Relaxed surfaces of CuRu3O12 (R3c)

Miller indices refer to the conventional cell with roughly a = 8.7 Å, c = 27.8 Å. A slab's termination, or an adsorbate's site, needn't be the most stable one. Unless it was free, the lattice is the bulk crystal's, which may come from another functional.

A (01-12) slab (4 Cu, 48 O and 12 Ru atoms, net moment 4 μB), relaxed in r2SCAN+U with the first 28 atoms held:
64
Lattice="8.6253 0 0 0 10.4973 0 0 0 27.7537" pbc="T T F"
O 8.613 1.813 11.476
O 4.325 7.061 11.476
O 6.996 4.278 11.692
O 5.942 9.526 11.692
O 1.468 4.145 11.938
O 2.845 9.394 11.938
Ru 0.901 2.712 12.634
Ru 3.411 7.961 12.634
O 2.191 1.756 13.143
O 2.122 7.004 13.143
O 6.013 1.409 13.786
O 6.925 6.658 13.786
O 8.516 3.099 13.968
O 4.422 8.348 13.968
Ru 5.876 1.194 15.451
Ru 7.062 6.443 15.451
O 7.118 4.747 15.772
O 1.496 4.757 15.753
O 2.817 10.005 15.753
O 5.821 9.995 15.772
O 4.474 1.94 16.029
Cu 0 3.396 16.017
O 8.464 7.189 16.029
Cu 4.313 8.645 16.017
O 1.495 1.961 16.08
O 2.818 7.21 16.08
O 7.24 1.871 16.247
O 5.698 7.12 16.247
O 1.311 4.881 7.024
O 3.001 10.13 7.024
Ru 1.576 4.702 8.678
Ru 2.736 9.951 8.678
O 1.191 0.11 9.103
O 1.509 3.007 9.059
O 7.265 3.136 9.148
O 3.121 5.359 9.103
O 2.804 8.256 9.059
O 5.673 8.385 9.148
O 7.055 0.335 9.485
Cu 0.011 1.7 9.457
O 5.883 5.584 9.485
Cu 4.302 6.948 9.457
O 3.933 0.263 9.561
O 0.38 5.511 9.561
Ru 6.231 4.051 10.198
Ru 6.707 9.3 10.198
O 4.798 3.19 10.402
O 8.14 8.439 10.402
Ru 1.828 0.444 16.816
Ru 2.485 5.693 16.816
O 3.923 4.854 17.074
O 0.389 10.103 17.074
O 0.012 3.516 18.068
O 4.3 8.764 18.068
O 2.626 0.703 18.283
O 1.687 5.952 18.283
O 5.766 0.581 18.541
O 7.172 5.829 18.541
Ru 7.69 4.374 19.225
Ru 5.248 9.622 19.225
O 6.354 3.438 19.63
O 6.584 8.687 19.63
O 8.606 4.695 20.597
O 4.332 9.943 20.597

A (11-20) slab (6 Cu, 72 O and 18 Ru atoms, net moment 6 μB), relaxed in r2SCAN+U with the first 56 atoms held:
96
Lattice="10.4973 0 0 3.4101 13.1515 0 0 0 30.8271" pbc="T T F"
O 3.153 7.677 11.523
Ru 6.256 3.185 12.002
O 3.71 0.223 12.486
O 7.689 2.489 12.569
O 8.3 6.305 12.597
O 5.505 6.632 12.596
O 9.995 12.899 12.609
O 9.526 8.819 12.73
Ru 11.692 12.578 12.665
O 11.906 10.913 12.801
Ru 3.997 7.377 12.948
O 10.548 3.694 13.223
O 5.299 3.694 13.292
Ru 9.246 7.377 13.566
O 6.658 10.913 13.713
O 4.278 8.819 13.784
Ru 6.443 12.578 13.85
O 2.44 2.489 13.945
O 3.052 6.305 13.918
O 10.753 6.632 13.919
O 4.747 12.899 13.906
O 8.958 0.223 14.028
Ru 1.007 3.185 14.512
O 8.401 7.677 14.992
O 3.779 0.005 15.252
O 3.099 11.095 15.304
O 10.605 2.028 15.426
Cu 12.188 6.568 15.414
O 12.31 8.604 15.401
Cu 13.893 13.144 15.414
O 1.394 4.519 15.523
O 5.484 6.581 15.575
O 6.696 1.102 15.835
Ru 2.712 9.761 16.315
O 10.664 6.798 16.799
O 9.048 0.056 16.908
O 3.042 6.323 16.921
O 4.145 9.065 16.882
O 4.757 12.88 16.909
O 2.573 2.243 17.043
Ru 4.738 6.002 16.977
O 4.953 4.337 17.114
Ru 7.541 0.801 17.261
O 7.004 10.27 17.536
O 12.253 10.27 17.604
Ru 2.292 0.801 17.879
O 10.201 4.337 18.026
O 7.821 2.243 18.097
O 3.8 0.056 18.232
Ru 9.987 6.002 18.163
O 8.29 6.323 18.218
O 10.005 12.88 18.231
O 5.415 6.798 18.341
O 9.394 9.065 18.258
Ru 7.961 9.761 18.825
O 1.448 1.102 19.304
O 6.425 1.213 7.202
O 10.339 6.859 8.008
O 12.078 13.023 8.127
Ru 7.289 0.728 8.561
O 6.857 9.957 8.603
O 9.846 4.382 9.131
Ru 9.711 6.044 9.34
O 7.74 2.096 9.451
O 8.037 6.443 9.54
O 9.669 12.884 9.542
O 9.249 9.179 9.771
Ru 7.68 9.749 10.055
O 10.558 6.51 10.727
O 7.789 11.241 10.916
O 6.603 4.539 10.986
O 6.817 8.574 11.007
O 5.355 2.009 11.11
Cu 6.9 6.573 11.158
Cu 8.599 13.114 11.171
O 12.421 13.142 11.249
O 10.716 6.566 19.578
Cu 6.894 6.538 19.656
O 7.06 8.584 19.717
Cu 8.605 13.148 19.669
O 5.112 1.999 19.821
O 8.308 11.115 19.841
O 6.084 4.666 19.911
O 12.263 13.085 20.1
Ru 5.975 3.173 20.772
O 7.544 2.604 21.056
O 7.964 6.308 21.285
O 9.742 13.019 21.287
O 9.445 8.671 21.376
Ru 11.416 12.62 21.488
O 11.551 10.957 21.696
O 5.152 3.382 22.225
Ru 8.994 7.304 22.266
O 10.373 6.448 22.701
O 8.634 0.283 22.819
O 8.13 7.789 23.625

A (10-11) slab (4 Cu, 48 O and 12 Ru atoms, net moment 4 μB), relaxed in r2SCAN+U with the first 38 atoms held:
64
Lattice="8.6253 0 0 -4.3127 9.5705 0 0 0 31.746" pbc="T T F"
O 0.161 8.506 12.081
O -2.818 8.556 12.104
Ru 1.564 7.566 12.173
O 2.927 8.605 12.287
O 0.012 1.472 12.467
Ru -0.901 2.92 12.69
O 0.109 4.118 13.394
O -1.496 6.549 13.552
O 1.508 6.555 13.572
O 6.435 2.575 13.717
Ru -2.465 7.973 13.681
O 2.612 2.765 14.423
O 4.734 7.566 14.48
O -1.629 9.168 14.537
Cu 0 5.741 14.678
O 1.468 9.24 14.806
O -1.495 4.743 15.71
O 4.152 4.692 15.688
Ru 2.749 3.753 15.78
O 1.385 4.792 15.893
O -0.012 7.229 16.073
Ru 0.901 8.677 16.296
O 4.203 0.305 17
O 2.805 2.741 17.178
O 5.808 2.736 17.158
Ru -1.848 4.159 17.287
O 2.191 8.332 17.323
O -2.612 8.522 18.029
O -0.422 3.752 18.086
O 5.942 5.354 18.143
Cu 4.313 1.928 18.285
O 2.845 5.427 18.412
O 0.161 0.879 19.294
O 5.807 0.929 19.317
Ru -2.749 9.51 19.386
O 2.927 0.978 19.499
O 4.325 3.415 19.68
Ru 3.411 4.864 19.902
O 7.737 0.229 7.047
O 5.608 1.694 8.062
Ru 7.186 1.171 8.327
O 2.688 2.637 8.372
O -0.438 2.52 8.518
O 7.247 0.226 9.782
O 1.443 0.662 9.902
Ru 2.462 2.059 9.933
O 3.938 1.646 10.628
O 1.694 6.581 10.813
O 1.715 3.256 10.865
Cu 4.335 9.514 11.139
O -1.484 3.466 11.203
O 4.431 6.041 20.671
O 2.518 8.304 20.75
O -2.782 8.508 20.792
Ru 6.036 0.272 20.89
O 2.111 4.51 20.911
Cu 4.205 7.707 21.579
O 4.555 0.024 21.658
O 6.993 1.319 21.814
O 1.326 1.348 22.474
O 4.246 8.622 23.249
Ru 0.724 0.5 23.806
O -0.371 1.464 24.642
O 2.009 0.054 24.796

A (11-23) slab (6 Cu, 72 O and 18 Ru atoms, net moment 6 μB), relaxed in r2SCAN+U with the first 57 atoms held:
96
Lattice="10.4973 0 0 3.5436 14.5132 0 0 0 29.4955" pbc="T T F"
O 9.394 1.046 11.321
O 8.3 7.344 11.426
O 4.953 11.898 11.533
O 8.401 4.587 11.564
Ru 7.961 0.226 11.685
O 5.505 7.197 11.718
O 4.145 2.273 11.945
Ru 9.246 5.994 11.942
O 1.813 3.802 12.204
Ru 3.997 6.544 12.222
Cu 6.94 8.558 12.338
O 10.732 8.696 12.422
O 11.892 13.233 12.416
Ru 9.987 10.208 12.542
O 1.756 1.083 12.692
O 7.004 1.144 12.723
Ru 2.712 2.463 12.822
O 8.29 10.013 12.803
O 4.278 5.146 13.129
O 3.153 7.679 13.136
Ru 4.738 11.265 13.079
O 5.415 9.688 13.171
O 3.042 11.169 13.391
O 9.526 6.086 13.607
O 10.664 11.063 13.87
O 7.061 7.625 14.147
O 5.484 12.253 14.23
Cu 12.188 12.402 14.292
O 3.099 2.76 14.469
O 13.549 13.855 14.735
O 6.658 4.26 15.028
O 10.753 13.706 15.026
O 9.394 8.735 15.229
O 4.757 0.52 15.334
O 1.409 5.074 15.441
O 8.401 12.276 15.472
O 1.961 0.373 15.626
Ru 7.961 7.915 15.593
O 4.145 9.962 15.853
Ru 9.246 13.683 15.85
O 12.31 11.491 16.112
Ru 3.997 14.234 16.13
Cu 3.396 1.734 16.246
O 7.189 1.872 16.33
O 8.348 6.409 16.324
Ru 6.443 3.384 16.45
O 7.004 8.834 16.631
O 12.253 8.772 16.6
O 4.747 3.189 16.711
Ru 2.712 10.152 16.73
O 10.106 0.855 17.044
Ru 1.194 4.441 16.987
O 4.278 12.835 17.037
O 1.871 2.864 17.079
O 9.995 4.345 17.299
O 9.526 13.775 17.515
O 7.12 4.239 17.778
O 10.012 3.262 6.666
O 3.417 13.394 6.712
O 11.663 11.853 7.232
O 7.974 0.103 7.48
O 4.851 4.582 7.616
Ru 12.54 13.222 7.667
Ru 9.903 2.88 8.302
O 10.614 1.371 8.6
Cu 6.999 1.242 8.704
O 8.226 2.791 8.749
O 5.29 2.093 8.841
Ru 4.658 3.704 9.04
O 10.684 4.077 9.273
O 12.998 13.095 9.291
O 2.962 3.608 9.413
O 10.59 14.5 10.233
O 5.463 4.452 10.33
Cu 1.682 4.756 10.414
O 3.052 6.162 10.821
O 10.763 6.034 11.124
O 10.2 11.091 11.121
O 3.507 0.772 18.059
O 1.931 5.449 18.122
Cu 8.596 5.555 18.137
O 3.1 10.421 18.341
O 9.411 7.251 18.724
O 5.797 1.886 19.171
Ru 4.356 1.078 19.528
O 11.48 8.859 19.681
O 10.97 3.245 19.835
O 8.677 4.814 19.999
Ru 10.33 7.713 20.124
O 8.246 14.145 20.311
O 3.397 2.052 20.508
O 8.592 2.12 20.649
Ru 9.547 3.501 20.714
O 11.119 6.343 20.724
O 9.278 8.317 21.288
O 9.939 3.874 22.306
